Relaxed structures from a DFT study of interstitial F in a stack of monoclinic HfO2(001) between Ti3AlC(001) electrodes

They can include metastable forms and reference structures, such as a clean host or a free molecule. Learned potentials proposed many of the starting structures, and made any amorphous part.

A periodic cell (Al24C16FHf60O120Ti56, net moment 0.1 μB), relaxed in r2SCAN:
277
Lattice="11.465 0 0 0.1213 11.555 0 -0.1703 -0.0264 27.0617" pbc="T T T"
Al 5.259 0.032 0.007
Al 10.995 0.04 0.043
Ti 5.616 3.123 -0.002
Ti 2.593 6.073 0.033
Al 8.274 3.091 0.217
Al 5.431 5.796 0.205
Al 2.542 8.816 0.166
Ti 1.034 1.553 1.819
Ti 3.866 1.606 1.845
Ti 1.155 4.394 1.844
Ti 6.884 10.196 1.821
Ti 9.682 7.375 1.899
C 2.452 0.125 1.956
C 8.194 0.106 2.021
Ti 6.69 1.475 1.989
C 11.107 3.007 2.049
Ti 3.941 4.43 2.031
Ti 1.041 7.264 2.008
Ti 6.87 7.349 1.984
C 5.419 8.768 1.986
C 11.167 8.79 2.005
Ti 9.73 10.227 1.96
Ti 4.051 10.267 2.005
Ti 9.623 1.576 2.071
C 5.362 2.998 2.085
Ti 9.756 4.513 2.073
C 2.537 5.892 2.104
C 8.282 5.898 2.077
Ti 3.978 7.33 2.127
Ti 1.146 10.219 2.065
Ti 6.848 4.425 2.239
Al 5.321 0.101 4.115
Al 11.063 0.13 4.082
Ti 2.523 0.225 4.067
Al 2.498 2.989 4.132
Ti 11.249 3.009 4.139
Ti 11.05 8.73 4.109
Al 2.557 8.764 4.107
Al 8.281 8.775 4.121
Ti 5.521 8.855 4.1
Ti 8.218 11.542 4.102
Al 8.089 2.823 4.153
Ti 5.239 2.891 4.173
F 9.986 4.722 4.192
Ti 2.48 5.752 4.183
Al 5.402 5.892 4.173
Ti 8.301 6.028 4.21
Al 11.316 6.084 4.157
Ti 1.143 10.211 6.047
Ti 9.636 1.551 6.12
C 2.466 0.108 6.166
C 8.196 0.095 6.189
C 11.103 3.002 6.244
Ti 6.858 4.4 6.174
Ti 3.963 7.351 6.16
C 5.425 8.775 6.184
C 11.158 8.779 6.222
Ti 9.721 10.202 6.182
Ti 4.075 10.289 6.205
Ti 6.685 1.433 6.305
Ti 1.067 1.565 6.283
C 5.379 2.979 6.274
Ti 3.94 4.426 6.286
Ti 9.745 4.497 6.335
C 2.541 5.897 6.293
Ti 1.04 7.269 6.319
Ti 6.861 7.343 6.307
Ti 3.885 1.566 6.393
C 8.269 5.9 6.373
Ti 6.902 10.172 6.385
Ti 1.138 4.405 6.5
Ti 9.662 7.403 6.458
Al 2.562 8.883 8.029
Al 11.03 0.04 8.083
Al 8.259 2.911 8.067
Al 5.399 5.855 8.134
Ti 8.276 0.183 8.298
Al 2.59 3.054 8.319
Ti 5.359 3.179 8.347
Al 11.093 5.867 8.278
Ti 5.357 8.603 8.269
Ti 2.382 11.539 8.278
Al 5.29 0.057 8.351
Ti 11.084 2.744 8.384
Ti 2.649 6.161 8.441
Ti 11.31 8.969 8.353
Ti 8.255 5.502 8.547
Al 8.402 8.948 8.454
O 3.577 3.211 9.924
O 2.462 0.727 10.018
O 10.356 5.856 9.976
O 5.764 8.28 10.135
O 8.022 0.912 10.165
O 0.235 2.37 10.338
O 11.286 8.619 10.28
O 5.265 11.483 10.299
O 7.594 4.825 10.527
O 2.556 6.728 10.459
Hf 6.418 6.433 10.888
Hf 1.819 8.542 10.875
Hf 4.045 1.554 11.025
Hf 10.95 4.121 10.972
Hf 7.768 2.828 11.106
Hf 8.838 10.916 11.1
Hf 0.845 0.64 11.246
Hf 3.205 4.944 11.211
Hf 10.142 7.371 11.356
Hf 5.433 9.777 11.38
O 5.821 2.512 11.492
O 8.127 7.248 11.645
O 10.396 0.109 11.732
O 1.234 4.683 11.711
O 3.492 9.405 11.683
O 5.096 5.376 12.089
O 9.618 3.097 12.158
O 7.345 10.049 12.243
O 2.736 0.767 12.44
O 0.564 7.612 12.411
O 1.243 10.18 12.474
O 3.541 3.171 12.552
O 10.403 5.59 12.588
O 5.843 7.858 12.647
O 8.104 0.917 12.656
O 9.709 8.778 12.895
O 0.48 1.67 13.046
O 7.387 3.848 13.059
O 2.874 6.063 13.133
O 5.101 10.843 13.167
Hf 5.418 3.551 13.443
Hf 9.961 1.239 13.521
Hf 7.718 8.197 13.496
Hf 3.079 10.463 13.528
Hf 0.875 5.836 13.552
Hf 9.083 4.552 13.887
Hf 4.54 6.854 13.919
Hf 0.012 9.18 13.895
Hf 6.898 11.513 13.937
Hf 2.236 2.23 13.977
O 5.805 1.735 14.249
O 1.296 4.01 14.332
O 8.23 6.397 14.279
O 3.581 8.629 14.291
O 10.584 11.012 14.337
O 10.004 2.884 14.848
O 5.464 5.16 14.83
O 0.919 7.474 14.944
O 7.798 9.811 14.874
O 3.107 0.516 14.972
O 8.478 0.806 15.197
O 3.901 3.118 15.171
O 10.825 5.427 15.18
O 6.271 7.746 15.2
O 1.659 10.039 15.165
O 8.075 4.267 15.719
O 10.356 8.823 15.668
O 1.15 1.91 15.778
O 3.577 6.578 15.814
O 5.914 11.222 15.807
Hf 4.787 1.429 16.136
Hf 0.237 3.742 16.135
Hf 7.153 6.067 16.13
Hf 9.487 10.667 16.123
Hf 2.584 8.346 16.151
Hf 8.541 2.448 16.528
Hf 3.982 4.73 16.55
Hf 1.643 0.105 16.586
Hf 10.892 7.056 16.551
Hf 6.324 9.373 16.56
O 6.53 2.177 16.888
O 1.974 4.477 16.904
O 4.315 9.117 16.904
O 8.882 6.719 16.963
O 11.223 11.316 16.953
O 10.424 2.71 17.474
O 5.88 5.036 17.505
O 1.32 7.325 17.539
O 8.223 9.647 17.52
O 3.546 0.399 17.553
O 8.828 0.563 17.776
O 4.259 2.857 17.771
O 11.177 5.184 17.802
O 6.619 7.495 17.806
O 2.059 9.787 17.828
O 1.271 1.108 18.409
O 8.168 3.5 18.351
O 3.627 5.689 18.443
O 10.519 8.124 18.357
O 5.956 10.342 18.425
Hf 10.719 0.832 18.744
Hf 6.164 3.159 18.729
Hf 1.613 5.452 18.767
Hf 8.511 7.786 18.779
Hf 3.955 10.078 18.786
Hf 3.015 1.817 19.184
Hf 9.889 4.184 19.16
Hf 5.358 6.473 19.191
Hf 0.781 8.76 19.202
Hf 7.697 11.088 19.175
O 6.638 1.345 19.524
O 2.008 3.583 19.501
O 4.354 8.236 19.538
O 11.365 10.592 19.616
O 9.065 6.036 19.674
O 10.773 2.501 20.041
O 1.678 7.083 20.137
O 3.906 0.138 20.151
O 6.284 4.778 20.16
O 8.589 9.41 20.155
O 4.697 2.742 20.343
O 9.261 0.409 20.365
O 0.146 5.03 20.445
O 7.028 7.356 20.413
O 2.47 9.646 20.533
O 8.798 3.855 20.949
O 11.152 8.417 21.008
O 6.657 10.81 21.009
O 1.972 1.486 21.075
O 4.376 6.181 21.061
Hf 5.542 1.014 21.334
Hf 1.011 3.309 21.337
Hf 7.929 5.662 21.439
Hf 3.41 7.948 21.434
Hf 10.298 10.29 21.4
Hf 9.244 2.051 21.717
Hf 4.863 4.327 21.791
Hf 0.24 6.645 21.82
Hf 7.112 8.999 21.829
Hf 2.478 11.228 21.918
O 2.81 3.958 22.105
O 7.288 1.645 22.22
O 5.1 8.741 22.204
O 0.52 10.901 22.373
O 11.137 2.292 22.514
O 9.738 5.964 22.504
O 2.112 6.863 22.669
O 4.25 0.038 22.78
O 6.688 4.643 22.83
O 9.073 9.228 22.762
O 9.566 0.233 22.936
O 5.037 2.458 22.886
O 7.434 7.198 22.966
O 0.55 4.729 23.122
O 2.851 9.343 23.283
O 8.863 3.148 23.572
O 11.33 7.766 23.608
O 4.438 5.312 23.664
O 6.787 10.077 23.672
O 1.945 0.713 23.864
Hf 2.491 4.884 23.918
Hf -0.06 0.846 23.962
Hf 6.978 2.546 24.085
Hf 9.318 7.375 24.055
Hf 4.805 9.793 24.11
Hf 3.777 1.591 24.318
Hf 10.328 4.286 24.27
Hf 6.136 6.183 24.425
Hf 8.652 10.676 24.372
Hf 1.62 8.149 24.493
O 5.329 7.982 24.866
O 7.616 0.816 24.953
O 2.647 3.209 25.008
O 8.158 5.991 25.026
O 11.139 2.592 25.055
O 2.238 6.396 25.172
O 5.35 2.392 25.3
O 10.573 11.24 25.303
O 9.056 8.865 25.41
O 4.301 11.461 25.407
Al 2.401 3.03 26.928
Al 10.878 5.816 26.928
Ti 5.156 8.496 26.9
Ti 2.516 11.434 26.92
Ti 7.9 0.374 26.983
Ti 10.861 3.013 26.959
Ti 7.967 5.684 26.98
Ti 11.015 8.726 26.962
Al 8.196 8.823 27.057

A periodic cell (Al24C16FHf60O120Ti56, net moment 0.4 μB), relaxed in r2SCAN:
277
Lattice="11.465 0 0 0.1213 11.555 0 -0.1703 -0.0264 27.0617" pbc="T T T"
Al 11.003 0.055 0.043
Ti 2.61 6.071 0.03
Al 8.369 8.852 0.011
Al 2.555 8.839 0.132
Al 8.286 3.099 0.186
Al 5.439 5.803 0.201
Ti 1.113 1.634 1.832
Ti 1.084 4.476 1.84
Ti 6.844 10.27 1.842
Ti 3.958 1.541 1.863
Ti 9.769 7.29 1.919
C 2.464 0.134 1.952
C 8.208 0.124 2.024
Ti 9.708 1.519 2.017
Ti 6.8 1.582 2.012
C 11.103 3.029 2.048
Ti 3.898 4.397 2.031
Ti 1.138 7.378 2.006
Ti 6.937 7.415 1.965
C 5.435 8.782 1.983
C 11.161 8.796 1.999
Ti 4.006 10.217 1.995
Ti 9.684 10.182 1.959
Ti 1.099 10.284 2.024
C 5.379 3.015 2.086
Ti 9.666 4.449 2.098
C 2.526 5.907 2.104
C 8.275 5.915 2.073
Ti 4.047 7.29 2.098
Ti 6.806 4.495 2.209
Al 5.342 0.112 4.11
Ti 8.141 0.058 4.103
Al 11.067 0.117 4.085
Ti 2.526 0.173 4.064
Al 2.634 2.871 4.121
Ti 11.159 2.937 4.14
Al 2.577 8.789 4.111
Ti 5.519 8.848 4.098
Al 8.303 8.78 4.118
Ti 11.118 8.766 4.106
Ti 5.341 2.919 4.18
Al 8.252 2.996 4.168
F 0.832 4.709 4.185
Ti 2.562 5.888 4.179
Al 5.418 5.908 4.18
Ti 8.297 5.968 4.215
Al 10.971 6.087 4.169
Ti 1.112 10.265 6.073
C 2.476 0.122 6.166
C 8.213 0.112 6.189
Ti 9.701 1.508 6.167
C 11.096 3.024 6.239
Ti 6.812 4.467 6.223
Ti 4.03 7.318 6.198
C 5.44 8.791 6.183
C 11.153 8.792 6.222
Ti 9.683 10.166 6.193
Ti 4.038 10.253 6.21
Ti 6.766 1.514 6.294
Ti 1.128 1.634 6.283
C 5.394 2.996 6.285
Ti 3.902 4.401 6.281
Ti 9.671 4.452 6.304
C 2.526 5.913 6.284
Ti 1.119 7.371 6.317
Ti 6.929 7.414 6.314
Ti 3.961 1.519 6.386
C 8.257 5.912 6.392
Ti 9.739 7.325 6.413
Ti 6.859 10.251 6.362
Ti 1.088 4.461 6.49
Al 11.038 0.045 8.094
Al 8.273 2.92 8.099
Al 5.402 5.873 8.145
Al 2.579 8.9 8.062
Ti 2.273 0.014 8.272
Ti 8.281 0.169 8.303
Al 2.589 3.067 8.294
Al 11.097 5.875 8.274
Ti 5.403 8.629 8.272
Al 5.305 0.072 8.357
Ti 11.115 2.759 8.381
Ti 5.338 3.198 8.362
Ti 2.653 6.153 8.44
Al 8.402 8.933 8.416
Ti 11.312 8.971 8.355
Ti 8.276 5.525 8.556
O 3.571 3.208 9.914
O 2.46 0.722 10.025
O 10.321 5.853 9.963
O 5.732 8.269 10.146
O 8.026 0.914 10.163
O 0.243 2.375 10.346
O 11.28 8.611 10.28
O 5.266 11.482 10.304
O 7.596 4.827 10.543
O 2.562 6.732 10.461
Hf 6.413 6.43 10.894
Hf 1.815 8.537 10.889
Hf 4.041 1.555 11.023
Hf 10.941 4.122 10.967
Hf 7.763 2.829 11.112
Hf 8.834 10.916 11.101
Hf 0.839 0.643 11.248
Hf 3.201 4.942 11.209
Hf 10.138 7.365 11.359
Hf 5.43 9.776 11.384
O 5.815 2.513 11.493
O 8.123 7.26 11.639
O 10.392 0.107 11.735
O 1.226 4.691 11.705
O 3.488 9.407 11.685
O 5.091 5.373 12.095
O 9.616 3.095 12.159
O 7.343 10.048 12.245
O 2.734 0.765 12.443
O 0.558 7.609 12.414
O 3.533 3.17 12.548
O 1.238 10.175 12.475
O 10.397 5.589 12.585
O 8.099 0.915 12.654
O 5.841 7.854 12.652
O 9.706 8.775 12.895
O 0.476 1.665 13.05
O 7.383 3.84 13.067
O 2.869 6.06 13.133
O 5.098 10.835 13.174
Hf 5.411 3.548 13.443
Hf 9.957 1.236 13.522
Hf 7.715 8.196 13.497
Hf 3.075 10.461 13.53
Hf 0.871 5.832 13.552
Hf 9.08 4.548 13.888
Hf 4.536 6.85 13.921
Hf 11.472 9.178 13.897
Hf 6.894 11.511 13.939
Hf 2.233 2.226 13.977
O 5.798 1.73 14.248
O 1.29 4.006 14.329
O 8.225 6.393 14.275
O 3.574 8.624 14.291
O 10.579 11.009 14.338
O 10 2.881 14.849
O 5.46 5.157 14.832
O 0.914 7.47 14.945
O 7.794 9.808 14.875
O 3.104 0.513 14.975
O 8.473 0.804 15.197
O 3.896 3.115 15.169
O 10.82 5.423 15.178
O 6.267 7.742 15.202
O 1.655 10.036 15.166
O 8.073 4.265 15.72
O 10.351 8.819 15.669
O 1.147 1.907 15.778
O 3.573 6.574 15.814
O 5.913 11.22 15.81
Hf 4.782 1.425 16.136
Hf 0.232 3.738 16.134
Hf 7.148 6.063 16.13
Hf 9.483 10.664 16.124
Hf 2.579 8.342 16.152
Hf 8.537 2.445 16.529
Hf 3.979 4.726 16.55
Hf 1.639 0.102 16.587
Hf 10.887 7.052 16.551
Hf 6.319 9.369 16.56
O 6.525 2.175 16.886
O 1.97 4.472 16.904
O 4.31 9.114 16.902
O 8.878 6.716 16.961
O 11.219 11.312 16.953
O 10.42 2.706 17.474
O 5.877 5.032 17.506
O 1.316 7.32 17.539
O 8.219 9.643 17.52
O 3.542 0.395 17.553
O 8.824 0.559 17.776
O 4.254 2.853 17.771
O 11.173 5.18 17.8
O 6.615 7.492 17.807
O 2.054 9.783 17.827
O 1.267 1.105 18.409
O 8.164 3.495 18.351
O 3.623 5.685 18.442
O 10.514 8.12 18.357
O 5.951 10.336 18.425
Hf 10.715 0.827 18.744
Hf 6.16 3.156 18.729
Hf 1.609 5.447 18.766
Hf 8.507 7.782 18.779
Hf 3.951 10.074 18.785
Hf 3.011 1.813 19.184
Hf 9.885 4.179 19.159
Hf 5.354 6.469 19.19
Hf 0.777 8.755 19.201
Hf 7.693 11.083 19.174
O 6.634 1.34 19.522
O 2.006 3.58 19.503
O 4.35 8.231 19.537
O 11.362 10.587 19.616
O 9.061 6.031 19.672
O 10.769 2.497 20.04
O 1.674 7.078 20.135
O 3.902 0.133 20.151
O 6.28 4.774 20.159
O 8.585 9.405 20.155
O 4.693 2.738 20.343
O 9.257 0.404 20.365
O 0.142 5.024 20.444
O 7.024 7.351 20.412
O 2.465 9.641 20.53
O 8.794 3.849 20.948
O 11.148 8.411 21.006
O 6.653 10.805 21.007
O 1.968 1.481 21.074
O 4.37 6.176 21.059
Hf 5.539 1.009 21.333
Hf 1.007 3.304 21.339
Hf 7.925 5.657 21.438
Hf 3.406 7.944 21.433
Hf 10.295 10.284 21.4
Hf 9.241 2.045 21.716
Hf 4.859 4.325 21.791
Hf 0.235 6.638 21.817
Hf 7.108 8.995 21.828
Hf 2.473 11.223 21.916
O 2.807 3.947 22.112
O 7.285 1.637 22.22
O 5.096 8.737 22.202
O 0.517 10.893 22.375
O 11.135 2.28 22.51
O 9.734 5.959 22.501
O 2.107 6.859 22.667
O 4.246 0.035 22.778
O 6.684 4.638 22.829
O 9.069 9.223 22.761
O 9.563 0.226 22.937
O 5.037 2.456 22.886
O 7.431 7.195 22.966
O 0.546 4.725 23.124
O 2.847 9.34 23.278
O 8.861 3.139 23.57
O 11.323 7.762 23.602
O 4.434 5.312 23.663
O 6.781 10.077 23.67
O 1.94 0.712 23.861
Hf 2.488 4.879 23.923
Hf -0.065 0.841 23.964
Hf 6.975 2.539 24.085
Hf 9.316 7.371 24.056
Hf 4.8 9.791 24.108
Hf 3.773 1.592 24.309
Hf 10.317 4.287 24.271
Hf 6.136 6.18 24.423
Hf 8.647 10.668 24.37
Hf 1.614 8.146 24.483
O 5.33 7.981 24.858
O 7.62 0.812 24.953
O 11.14 2.591 25.049
O 2.651 3.206 25.017
O 8.165 5.97 25.012
O 2.232 6.396 25.172
O 5.349 2.376 25.302
O 10.569 11.231 25.308
O 9.038 8.856 25.411
O 4.287 11.463 25.405
Al 2.417 3.04 26.949
Al 10.885 5.825 26.919
Ti 5.185 8.502 26.894
Ti 2.53 11.469 26.919
Ti 7.909 0.374 26.981
Ti 10.889 3.026 26.955
Ti 7.983 5.698 26.976
Ti 11.028 8.751 26.955
Al 5.098 0.012 27.057
Ti 5.447 3.103 27.055

A periodic cell (Al24C16FHf60O120Ti56, net moment 0.7 μB), relaxed in r2SCAN:
277
Lattice="11.465 0 0 0.1213 11.555 0 -0.1703 -0.0264 27.0617" pbc="T T T"
Al 10.995 0.051 0.044
Ti 2.592 6.08 0.03
Al 8.362 8.851 0.017
Al 2.543 8.84 0.136
Al 8.277 3.1 0.179
Al 5.434 5.805 0.203
Ti 1.118 1.634 1.813
Ti 6.824 10.281 1.839
Ti 3.947 1.546 1.862
Ti 1.058 4.491 1.873
Ti 9.758 7.29 1.91
C 2.46 0.133 1.959
C 8.204 0.124 2.021
Ti 9.698 1.523 2.011
Ti 6.796 1.585 2.011
C 11.117 2.997 2.036
Ti 3.889 4.383 2.007
Ti 1.163 7.364 2.024
Ti 6.936 7.408 1.989
C 5.428 8.776 1.98
C 11.173 8.77 2.001
Ti 3.994 10.215 1.997
Ti 9.68 10.175 1.979
Ti 1.086 10.295 2.033
C 5.371 3.012 2.088
Ti 9.677 4.416 2.094
C 2.546 5.884 2.101
C 8.295 5.891 2.079
Ti 4.034 7.291 2.101
Ti 6.788 4.498 2.211
Al 5.329 0.124 4.11
Ti 8.126 0.102 4.104
Al 11.066 0.145 4.085
Ti 2.517 0.224 4.067
Al 2.497 3.009 4.126
Ti 11.189 3.004 4.138
Al 2.575 8.782 4.115
Ti 11.154 8.822 4.103
Ti 5.466 8.864 4.096
Al 8.167 8.919 4.104
Ti 5.287 2.93 4.179
Al 8.247 2.989 4.167
Al 11.325 5.687 4.162
Ti 2.517 5.823 4.181
Al 5.396 5.901 4.179
Ti 8.245 5.91 4.215
F 9.995 7.075 4.182
Ti 1.105 10.28 6.069
C 2.477 0.124 6.166
C 8.213 0.111 6.192
Ti 9.694 1.513 6.17
C 11.11 2.994 6.243
Ti 6.797 4.47 6.224
Ti 4.023 7.317 6.193
C 5.437 8.787 6.184
C 11.174 8.77 6.219
Ti 9.685 10.162 6.173
Ti 4.034 10.253 6.209
Ti 6.764 1.517 6.295
Ti 1.135 1.635 6.293
C 5.388 2.99 6.284
Ti 3.899 4.389 6.295
Ti 9.678 4.415 6.309
C 2.551 5.893 6.292
Ti 1.142 7.349 6.313
Ti 6.931 7.405 6.292
Ti 3.951 1.525 6.385
C 8.279 5.892 6.375
Ti 9.724 7.338 6.431
Ti 6.844 10.261 6.365
Ti 1.068 4.475 6.452
Al 11.036 0.045 8.091
Al 8.263 2.918 8.106
Al 5.399 5.872 8.146
Al 2.574 8.902 8.059
Ti 2.271 0.011 8.276
Ti 8.281 0.161 8.301
Al 2.577 3.07 8.295
Al 11.09 5.875 8.27
Ti 5.405 8.624 8.268
Al 5.3 0.076 8.358
Ti 11.101 2.765 8.386
Ti 5.331 3.198 8.371
Ti 2.641 6.166 8.439
Al 8.4 8.927 8.404
Ti 11.299 8.977 8.352
Ti 8.255 5.53 8.548
O 3.566 3.209 9.914
O 2.459 0.723 10.027
O 10.334 5.851 9.966
O 5.742 8.272 10.144
O 8.027 0.909 10.162
O 0.238 2.37 10.343
O 11.28 8.605 10.277
O 5.266 11.481 10.304
O 7.601 4.829 10.541
O 2.554 6.73 10.459
Hf 6.417 6.43 10.894
Hf 1.815 8.541 10.883
Hf 4.041 1.557 11.021
Hf 10.946 4.12 10.97
Hf 7.767 2.827 11.112
Hf 8.838 10.913 11.101
Hf 3.204 4.944 11.208
Hf 0.842 0.64 11.251
Hf 10.143 7.361 11.361
Hf 5.431 9.775 11.383
O 5.817 2.516 11.486
O 8.127 7.263 11.636
O 10.393 0.108 11.737
O 1.231 4.686 11.708
O 3.489 9.404 11.686
O 5.093 5.374 12.094
O 9.617 3.095 12.162
O 7.345 10.049 12.242
O 2.736 0.765 12.443
O 0.561 7.61 12.415
O 3.536 3.171 12.548
O 1.239 10.177 12.474
O 10.401 5.588 12.587
O 8.101 0.917 12.653
O 5.844 7.855 12.651
O 9.709 8.777 12.893
O 0.478 1.666 13.05
O 7.384 3.841 13.065
O 2.872 6.061 13.132
O 5.1 10.834 13.174
Hf 5.414 3.549 13.442
Hf 9.958 1.237 13.523
Hf 7.718 8.197 13.496
Hf 3.077 10.46 13.53
Hf 0.875 5.832 13.553
Hf 9.082 4.548 13.888
Hf 4.538 6.851 13.921
Hf 0.009 9.178 13.897
Hf 6.896 11.511 13.938
Hf 2.235 2.227 13.977
O 5.799 1.73 14.246
O 1.294 4.006 14.331
O 8.227 6.394 14.274
O 3.577 8.625 14.292
O 10.582 11.01 14.339
O 5.462 5.157 14.831
O 10.002 2.881 14.85
O 0.916 7.47 14.946
O 7.796 9.809 14.874
O 3.106 0.513 14.974
O 8.475 0.804 15.196
O 3.898 3.115 15.169
O 10.822 5.423 15.178
O 6.269 7.743 15.202
O 1.657 10.036 15.166
O 8.075 4.265 15.72
O 10.352 8.819 15.668
O 1.149 1.907 15.778
O 3.575 6.574 15.814
O 5.915 11.22 15.809
Hf 4.784 1.426 16.135
Hf 0.234 3.738 16.135
Hf 7.15 6.064 16.13
Hf 9.485 10.665 16.124
Hf 2.581 8.343 16.152
Hf 8.539 2.446 16.529
Hf 1.641 0.102 16.587
Hf 3.98 4.727 16.55
Hf 10.889 7.052 16.552
Hf 6.322 9.37 16.56
O 6.527 2.175 16.886
O 1.972 4.472 16.904
O 4.313 9.114 16.903
O 8.88 6.716 16.961
O 11.221 11.312 16.953
O 10.422 2.706 17.475
O 5.878 5.033 17.505
O 1.318 7.321 17.539
O 8.221 9.643 17.52
O 3.544 0.395 17.553
O 8.826 0.559 17.776
O 4.256 2.854 17.77
O 11.175 5.181 17.801
O 6.617 7.492 17.807
O 2.056 9.784 17.827
O 1.268 1.105 18.408
O 8.165 3.496 18.351
O 3.625 5.685 18.442
O 10.516 8.12 18.357
O 5.953 10.337 18.425
Hf 10.716 0.827 18.744
Hf 6.161 3.156 18.729
Hf 1.611 5.447 18.767
Hf 8.509 7.782 18.779
Hf 3.953 10.073 18.785
Hf 3.013 1.814 19.184
Hf 9.887 4.179 19.16
Hf 5.356 6.469 19.191
Hf 0.778 8.756 19.201
Hf 7.695 11.083 19.174
O 6.636 1.341 19.523
O 2.007 3.58 19.503
O 4.352 8.231 19.537
O 11.364 10.588 19.616
O 9.063 6.032 19.673
O 10.771 2.497 20.04
O 3.904 0.134 20.149
O 1.675 7.078 20.136
O 6.281 4.774 20.159
O 8.587 9.405 20.156
O 4.694 2.738 20.343
O 9.259 0.403 20.366
O 0.143 5.024 20.445
O 7.026 7.351 20.413
O 2.467 9.641 20.531
O 8.795 3.849 20.948
O 11.148 8.411 21.006
O 6.654 10.804 21.007
O 1.97 1.481 21.073
O 4.372 6.176 21.061
Hf 5.54 1.009 21.332
Hf 1.009 3.303 21.339
Hf 7.926 5.657 21.438
Hf 3.407 7.944 21.434
Hf 10.296 10.284 21.401
Hf 9.242 2.045 21.718
Hf 4.86 4.324 21.792
Hf 0.236 6.638 21.817
Hf 7.11 8.995 21.829
Hf 2.474 11.223 21.916
O 2.808 3.948 22.113
O 7.286 1.635 22.221
O 5.097 8.736 22.203
O 0.517 10.893 22.374
O 11.137 2.279 22.509
O 9.734 5.958 22.503
O 2.107 6.86 22.666
O 4.247 0.034 22.776
O 6.685 4.639 22.829
O 9.071 9.222 22.764
O 9.564 0.226 22.94
O 5.038 2.455 22.885
O 7.432 7.195 22.967
O 0.548 4.724 23.122
O 2.848 9.339 23.279
O 8.86 3.139 23.57
O 11.323 7.761 23.603
O 4.435 5.308 23.666
O 6.784 10.076 23.671
O 1.941 0.711 23.858
Hf 2.487 4.877 23.925
Hf -0.064 0.841 23.966
Hf 6.976 2.537 24.086
Hf 9.315 7.371 24.058
Hf 4.802 9.791 24.108
Hf 3.772 1.59 24.307
Hf 10.318 4.289 24.267
Hf 6.135 6.181 24.422
Hf 8.649 10.666 24.374
Hf 1.613 8.147 24.484
O 5.33 7.981 24.861
O 7.618 0.808 24.953
O 11.134 2.589 25.048
O 2.648 3.201 25.014
O 8.162 5.977 25.019
O 2.24 6.401 25.168
O 5.347 2.375 25.301
O 10.577 11.221 25.308
O 9.039 8.854 25.42
O 4.285 11.46 25.403
Al 2.41 3.042 26.945
Ti 10.877 3.034 26.948
Al 10.877 5.825 26.92
Ti 5.183 8.504 26.897
Ti 2.526 11.467 26.923
Ti 7.898 0.371 26.982
Ti 7.968 5.705 26.981
Ti 11.015 8.75 26.964
Al 5.088 0.019 27.057
Ti 5.442 3.102 27.054
